Relaxed structures: P-3m1 MgI2(0001) on P63/mmc K3P(0001)

7 cells of MgI2(0001) on 4 of K3P(0001), with [1-540] along [11-20]; the film is strained by +2.6% and +2.6% in the plane and −1.4% along its normal. The learned potential PET-MAD placed the film on the substrate, for up to three pairs of terminations. DFT then relaxed up to 6 Å on each side of the interface, with the rest of the substrate held and the rest of the film rigid, and the same atoms of each slab alone.

The interface (42 I, 60 K, 21 Mg and 20 P atoms), relaxed in r2SCAN+rVV10:
143
Lattice="11.2835 0 0 -5.6418 9.7718 0 0 0 56" pbc="T T F"
K 0.009 3.259 6.51
K 5.651 3.259 6.51
K -2.812 8.145 6.51
K 2.83 8.145 6.51
P 2.817 1.619 8.269
P 8.459 1.619 8.269
K -2.812 4.884 8.253
K 2.83 4.884 8.253
P -0.004 6.505 8.269
P 5.638 6.505 8.269
K -5.633 9.77 8.253
K 0.009 9.77 8.253
K -0.001 3.256 9.962
K 5.641 3.256 9.962
K -2.822 8.141 9.962
K 2.82 8.141 9.962
K 2.821 1.629 11.592
K 8.463 1.629 11.592
K 0 6.515 11.592
K 5.642 6.515 11.592
K 0 0 13.275
K 5.642 0 13.275
P 0 3.257 13.275
P 5.642 3.257 13.275
K -2.821 4.886 13.275
K 2.821 4.886 13.275
P -2.821 8.143 13.275
P 2.821 8.143 13.275
K 2.821 1.629 14.958
K 8.463 1.629 14.958
K 0 6.515 14.958
K 5.642 6.515 14.958
K 0 3.257 16.575
K 5.642 3.257 16.575
K -2.821 8.143 16.575
K 2.821 8.143 16.575
K 0 0 18.259
K 5.642 0 18.259
P 2.821 1.629 18.259
P 8.463 1.629 18.259
K -2.821 4.886 18.259
K 2.821 4.886 18.259
P 0 6.515 18.259
P 5.642 6.515 18.259
K 0 3.257 19.942
K 5.642 3.257 19.942
K -2.821 8.143 19.942
K 2.821 8.143 19.942
K 2.821 1.629 21.559
K 8.463 1.629 21.559
K 0 6.515 21.559
K 5.642 6.515 21.559
K 0 0 23.242
K 5.642 0 23.242
P 0 3.257 23.242
P 5.642 3.257 23.242
K -2.821 4.886 23.242
K 2.821 4.886 23.242
P -2.821 8.143 23.242
P 2.821 8.143 23.242
K 2.821 1.629 24.925
K 8.463 1.629 24.925
K 0 6.515 24.925
K 5.642 6.515 24.925
K -0.195 3.138 26.589
K 5.822 3.115 26.592
K -2.817 8.158 26.576
K 2.825 8.37 26.593
K 2.821 4.883 27.299
P 8.459 1.622 28.091
P 2.841 1.677 28.222
P 0.029 6.464 28.226
P 5.585 6.505 28.227
K 11.183 0.034 28.728
K 5.721 0.061 28.748
K 8.471 4.773 28.693
K 0.67 3.553 29.917
K 5.044 3.693 29.924
K 2.744 7.38 29.921
K -2.835 8.104 29.932
I 1.988 0.653 32.834
I 2.81 4.845 32.803
I 6.847 6.224 32.833
I -0.408 7.649 32.834
I 6.043 2.025 32.873
I -1.25 3.45 32.874
I 3.632 9.059 32.88
Mg -0.403 1.127 34.538
Mg 3.624 2.488 34.502
Mg 7.627 3.925 34.535
Mg 0.352 5.309 34.506
Mg 4.433 6.731 34.506
Mg -2.839 8.1 34.531
Mg 1.184 9.48 34.539
I 4.403 0.192 36.142
I 8.439 1.588 36.133
I 1.208 2.987 36.11
I 5.202 4.39 36.108
I -2.034 5.777 36.143
I 1.988 7.148 36.109
I 6.026 8.562 36.143
I 1.996 0.652 39.64
I 6.026 2.048 39.64
I -1.228 3.444 39.64
I 2.802 4.84 39.64
I 6.832 6.236 39.64
I -0.422 7.632 39.64
I 3.608 9.028 39.64
Mg -0.421 1.118 41.27
Mg 3.608 2.514 41.27
Mg 7.638 3.91 41.27
Mg 0.385 5.306 41.27
Mg 4.415 6.702 41.27
Mg -2.839 8.098 41.27
Mg 1.191 9.494 41.27
I 4.413 0.188 42.899
I 8.443 1.583 42.899
I 1.189 2.979 42.899
I 5.219 4.375 42.899
I -2.035 5.771 42.899
I 1.995 7.167 42.899
I 6.025 8.563 42.899
I 1.99 0.649 46.418
I 6.019 2.045 46.418
I -1.234 3.441 46.418
I 2.795 4.837 46.418
I 6.825 6.233 46.418
I -0.428 7.628 46.418
I 3.601 9.024 46.418
Mg -0.428 1.114 48.042
Mg 3.602 2.51 48.042
Mg 7.632 3.906 48.042
Mg 0.378 5.302 48.042
Mg 4.408 6.698 48.042
Mg -2.846 8.094 48.042
Mg 1.184 9.49 48.042
I 4.408 0.185 49.66
I 8.438 1.581 49.66
I 1.184 2.977 49.66
I 5.214 4.373 49.66
I -2.04 5.769 49.66
I 1.99 7.165 49.66
I 6.02 8.561 49.66

The strained slab of P-3m1 MgI2(0001) alone (42 I and 21 Mg atoms), relaxed in r2SCAN+rVV10:
63
Lattice="11.2835 0 0 -5.6418 9.7718 0 0 0 30.24" pbc="T T F"
I 2 0.647 6.73
I 6.028 2.045 6.729
I -1.225 3.44 6.73
I 2.805 4.837 6.731
I 6.836 6.232 6.73
I -0.419 7.629 6.731
I 3.612 9.024 6.731
Mg -0.417 1.114 8.351
Mg 3.611 2.51 8.35
Mg 7.641 3.905 8.351
Mg 0.387 5.302 8.351
Mg 4.419 6.698 8.35
Mg -2.836 8.093 8.351
Mg 1.194 9.491 8.351
I 4.417 0.181 9.977
I 8.448 1.578 9.978
I 1.193 2.974 9.978
I 5.223 4.369 9.977
I -2.031 5.764 9.977
I 2 7.162 9.975
I 6.029 8.558 9.978
I 2.001 0.65 13.49
I 6.03 2.046 13.49
I -1.223 3.442 13.49
I 2.807 4.838 13.49
I 6.836 6.234 13.49
I -0.417 7.63 13.49
I 3.613 9.026 13.49
Mg -0.417 1.116 15.12
Mg 3.613 2.512 15.12
Mg 7.643 3.908 15.12
Mg 0.389 5.304 15.12
Mg 4.419 6.7 15.12
Mg -2.835 8.096 15.12
Mg 1.195 9.492 15.12
I 4.418 0.185 16.75
I 8.447 1.581 16.75
I 1.194 2.977 16.75
I 5.224 4.373 16.75
I -2.03 5.769 16.75
I 2 7.165 16.75
I 6.029 8.561 16.75
I 1.994 0.646 20.268
I 6.024 2.042 20.268
I -1.23 3.438 20.268
I 2.8 4.834 20.268
I 6.83 6.23 20.268
I -0.424 7.626 20.268
I 3.606 9.022 20.268
Mg -0.423 1.111 21.892
Mg 3.607 2.507 21.892
Mg 7.637 3.903 21.892
Mg 0.383 5.299 21.892
Mg 4.413 6.695 21.892
Mg -2.841 8.091 21.892
Mg 1.189 9.487 21.892
I 4.413 0.182 23.511
I 8.443 1.578 23.511
I 1.189 2.974 23.511
I 5.219 4.37 23.511
I -2.035 5.766 23.511
I 1.995 7.162 23.511
I 6.025 8.558 23.511
